Relaxed structures: I4/mmm Ba2HfS4(001) on Fm-3m BaO(100)

5 cells of Ba2HfS4(001) on 8 of BaO(100), with [120] along [001]; the film is strained by +0.2% and +0.2% in the plane and +0.1% along its normal. The learned potential PET-MAD placed the film on the substrate, for up to three pairs of terminations. DFT then relaxed up to 6 Å on each side of the interface, with the rest of the substrate held and the rest of the film rigid, and the same atoms of each slab alone.

The interface (86 Ba, 15 Hf, 56 O and 60 S atoms), relaxed in r2SCAN+rVV10:
217
Lattice="7.8013 7.8013 0 -7.8013 7.8013 0 0 0 53.76" pbc="T T F"
Ba -0.001 3.9 6.691
Ba 3.9 3.899 6.691
Ba -3.901 7.8 6.691
Ba -0.001 7.8 6.691
Ba 3.9 7.8 6.691
Ba 7.801 7.8 6.691
Ba 0 11.701 6.691
Ba 3.9 11.701 6.691
O -1.955 5.843 6.83
O 1.946 5.843 6.83
O -5.856 9.743 6.83
O -1.955 9.743 6.83
O 1.945 9.743 6.83
O 5.846 9.743 6.83
O -1.955 13.644 6.83
O 1.946 13.644 6.83
Ba -1.947 1.954 9.421
Ba 1.953 1.954 9.421
O -0.007 3.905 9.363
O 3.893 3.905 9.363
Ba -5.848 5.855 9.421
Ba -1.947 5.855 9.421
Ba 1.953 5.855 9.421
Ba 5.854 5.855 9.421
O -3.908 7.806 9.363
O -0.007 7.806 9.363
O 3.893 7.806 9.363
O 7.794 7.806 9.363
Ba -1.947 9.755 9.421
Ba 1.953 9.755 9.421
O -0.007 11.706 9.363
O 3.893 11.706 9.363
Ba 0 0 12.201
O -1.95 1.95 12.201
O 1.95 1.95 12.201
Ba -3.901 3.901 12.201
Ba 0 3.901 12.201
Ba 3.901 3.901 12.201
O -5.851 5.851 12.201
O -1.95 5.851 12.201
O 1.95 5.851 12.201
O 5.851 5.851 12.201
Ba -3.901 7.801 12.201
Ba 0 7.801 12.201
Ba 3.901 7.801 12.201
O -1.95 9.752 12.201
O 1.95 9.752 12.201
Ba 0 11.702 12.201
O 0 0 14.96
Ba -1.95 1.95 14.96
Ba 1.95 1.95 14.96
O -3.901 3.901 14.96
O 0 3.901 14.96
O 3.901 3.901 14.96
Ba -5.851 5.851 14.96
Ba -1.95 5.851 14.96
Ba 1.95 5.851 14.96
Ba 5.851 5.851 14.96
O -3.901 7.801 14.96
O 0 7.801 14.96
O 3.901 7.801 14.96
Ba -1.95 9.752 14.96
Ba 1.95 9.752 14.96
O 0 11.702 14.96
Ba 0 0 17.718
O -1.95 1.95 17.718
O 1.95 1.95 17.718
Ba -3.901 3.901 17.718
Ba 0 3.901 17.718
Ba 3.901 3.901 17.718
O -5.851 5.851 17.718
O -1.95 5.851 17.718
O 1.95 5.851 17.718
O 5.851 5.851 17.718
Ba -3.901 7.801 17.718
Ba 0 7.801 17.718
Ba 3.901 7.801 17.718
O -1.95 9.752 17.718
O 1.95 9.752 17.718
Ba 0 11.702 17.718
Ba -1.918 5.828 20.414
Ba -1.986 9.77 20.416
Ba -1.906 1.955 20.513
O -3.812 3.851 20.546
Ba 5.813 5.847 20.517
Ba 1.938 5.875 20.509
O -3.92 7.712 20.487
O 0.017 7.891 20.485
Ba -5.835 9.722 20.517
Ba 1.975 9.782 20.486
O -0.083 11.75 20.55
Ba 1.932 13.617 20.49
O 0.055 3.842 20.559
O 3.855 3.962 20.56
O 3.983 7.835 20.564
O 7.729 7.77 20.564
O -1.726 5.902 22.902
O -2.171 9.702 22.909
O 1.939 9.95 23.043
O 1.815 6.16 23.096
Ba -3.815 7.598 23.137
Ba -0.091 7.996 23.122
O -5.706 9.456 23.108
O 1.979 13.45 23.055
Ba -3.86 3.884 23.272
Ba 0.08 4.129 23.31
Ba -7.683 7.836 23.333
Ba 3.778 7.77 23.332
Ba -3.961 11.481 23.308
Ba -0.021 11.709 23.271
O -1.644 2.091 23.826
O 5.574 5.734 23.822
S 1.983 3.939 26.211
S -2.89 5.451 26.203
S -0.979 10.21 26.207
Ba -1.41 2.272 26.347
Ba 5.337 5.571 26.345
S 3.416 8.66 26.296
S 0.52 14.809 26.298
Ba 0.575 7.011 26.708
Ba -4.44 8.669 26.703
Ba 1.967 11.747 26.727
S -0.376 4.722 28.738
Hf -2.715 5.49 28.749
S -1.933 7.833 28.699
S -3.488 10.946 28.747
S 1.163 1.605 28.816
Hf 1.968 3.934 28.764
S 2.77 6.264 28.824
S 5.868 7.832 28.758
Hf 3.532 8.607 28.834
Hf -1.151 10.176 28.752
S 4.293 10.956 28.831
S -0.356 12.514 28.83
Hf 0.402 14.863 28.836
S -5.046 6.303 28.872
S 1.182 9.369 28.873
Ba -1.151 2.373 31.038
Ba 5.09 5.494 31.038
Ba 0.409 7.054 31.038
Ba -4.272 8.614 31.038
Ba 1.969 11.735 31.038
S 1.969 3.934 31.356
S -2.712 5.494 31.356
S 3.529 8.614 31.356
S -1.151 10.175 31.356
S 0.409 14.855 31.356
S -1.151 2.373 34.113
S 5.09 5.494 34.113
S 0.409 7.054 34.113
S -4.272 8.614 34.113
S 1.969 11.735 34.113
Ba 1.969 3.934 34.432
Ba -2.712 5.494 34.432
Ba 3.529 8.614 34.432
Ba -1.151 10.175 34.432
Ba 0.409 14.855 34.432
S 1.189 1.593 36.671
Hf -1.151 2.373 36.671
S -0.371 4.714 36.671
Hf 5.09 5.494 36.671
S -5.052 6.274 36.671
S 2.749 6.274 36.671
Hf 0.409 7.054 36.671
S -1.932 7.834 36.671
S 5.87 7.834 36.671
Hf -4.272 8.614 36.671
S 1.189 9.395 36.671
S -3.492 10.955 36.671
S 4.309 10.955 36.671
Hf 1.969 11.735 36.671
S -0.371 12.515 36.671
Ba 1.969 3.934 38.91
Ba -2.712 5.494 38.91
Ba 3.529 8.614 38.91
Ba -1.151 10.175 38.91
Ba 0.409 14.855 38.91
S -1.151 2.373 39.229
S 5.09 5.494 39.229
S 0.409 7.054 39.229
S -4.272 8.614 39.229
S 1.969 11.735 39.229
S 1.969 3.934 41.986
S -2.712 5.494 41.986
S 3.529 8.614 41.986
S -1.151 10.175 41.986
S 0.409 14.855 41.986
Ba -1.151 2.373 42.305
Ba 5.09 5.494 42.305
Ba 0.409 7.054 42.305
Ba -4.272 8.614 42.305
Ba 1.969 11.735 42.305
S 1.192 1.591 44.534
S -0.371 4.713 44.535
S -5.052 6.274 44.535
S 2.752 6.272 44.534
S -1.929 7.832 44.534
S 5.87 7.834 44.535
S 1.189 9.394 44.535
S -3.492 10.954 44.535
S 4.312 10.953 44.534
S -0.369 12.513 44.534
Hf 1.966 3.933 44.577
Hf -2.714 5.493 44.577
Hf 3.527 8.613 44.577
Hf -1.154 10.174 44.577
Hf 0.406 14.854 44.577
Ba -1.151 2.374 46.67
Ba 5.09 5.495 46.67
Ba 0.409 7.055 46.67
Ba -4.271 8.615 46.67
Ba 1.97 11.736 46.67
S 1.971 3.929 47.094
S -2.71 5.49 47.094
S 3.531 8.61 47.094
S -1.15 10.17 47.094
S 0.41 14.851 47.094

The strained slab of I4/mmm Ba2HfS4(001) alone (30 Ba, 15 Hf and 60 S atoms), relaxed in r2SCAN+rVV10:
105
Lattice="7.8013 7.8013 0 -7.8013 7.8013 0 0 0 34.56" pbc="T T F"
S 1.972 3.932 6.846
S -2.709 5.493 6.846
S 3.532 8.613 6.846
S -1.149 10.173 6.846
S 0.412 14.854 6.846
Ba -1.15 2.374 7.249
Ba 5.091 5.495 7.249
Ba 0.41 7.055 7.249
Ba -4.271 8.615 7.249
Ba 1.97 11.736 7.249
S 1.191 1.592 9.408
Hf 1.97 3.933 9.367
S -0.369 4.714 9.408
Hf -2.711 5.493 9.367
S -5.05 6.274 9.408
S 2.752 6.273 9.408
S -1.929 7.834 9.408
S 5.872 7.834 9.408
Hf 3.53 8.614 9.367
S 1.191 9.395 9.408
Hf -1.151 10.174 9.367
S -3.49 10.955 9.408
S 4.312 10.954 9.408
S -0.369 12.514 9.408
Hf 0.41 14.855 9.367
Ba -1.149 2.373 11.646
Ba 5.092 5.494 11.646
Ba 0.411 7.054 11.646
Ba -4.27 8.614 11.646
Ba 1.971 11.735 11.646
S 1.971 3.934 11.964
S -2.71 5.494 11.964
S 3.531 8.614 11.964
S -1.15 10.175 11.964
S 0.411 14.855 11.964
S -1.149 2.373 14.722
S 5.092 5.494 14.722
S 0.411 7.054 14.722
S -4.27 8.614 14.722
S 1.971 11.735 14.722
Ba 1.971 3.934 15.04
Ba -2.71 5.494 15.04
Ba 3.531 8.614 15.04
Ba -1.15 10.175 15.04
Ba 0.411 14.855 15.04
S 1.191 1.593 17.279
Hf -1.149 2.373 17.279
S -0.369 4.714 17.279
Hf 5.092 5.494 17.279
S -5.05 6.274 17.279
S 2.751 6.274 17.279
Hf 0.411 7.054 17.279
S -1.93 7.834 17.279
S 5.872 7.834 17.279
Hf -4.27 8.614 17.279
S 1.191 9.395 17.279
S -3.49 10.955 17.279
S 4.311 10.955 17.279
Hf 1.971 11.735 17.279
S -0.369 12.515 17.279
Ba 1.971 3.934 19.518
Ba -2.71 5.494 19.518
Ba 3.531 8.614 19.518
Ba -1.15 10.175 19.518
Ba 0.411 14.855 19.518
S -1.149 2.373 19.837
S 5.092 5.494 19.837
S 0.411 7.054 19.837
S -4.27 8.614 19.837
S 1.971 11.735 19.837
S 1.971 3.934 22.594
S -2.71 5.494 22.594
S 3.531 8.614 22.594
S -1.15 10.175 22.594
S 0.411 14.855 22.594
Ba -1.149 2.373 22.913
Ba 5.092 5.494 22.913
Ba 0.411 7.054 22.913
Ba -4.27 8.614 22.913
Ba 1.971 11.735 22.913
S 1.194 1.591 25.142
S -0.369 4.713 25.144
S -5.05 6.274 25.144
S 2.754 6.272 25.142
S -1.927 7.832 25.142
S 5.872 7.834 25.144
S 1.191 9.394 25.144
S -3.49 10.954 25.144
S 4.314 10.953 25.142
S -0.367 12.513 25.142
Hf 1.968 3.933 25.185
Hf -2.712 5.493 25.185
Hf 3.529 8.613 25.185
Hf -1.152 10.174 25.185
Hf 0.408 14.854 25.185
Ba -1.149 2.374 27.278
Ba 5.092 5.495 27.278
Ba 0.411 7.055 27.278
Ba -4.269 8.615 27.278
Ba 1.972 11.736 27.278
S 1.973 3.929 27.702
S -2.708 5.49 27.702
S 3.533 8.61 27.702
S -1.148 10.17 27.702
S 0.412 14.851 27.702
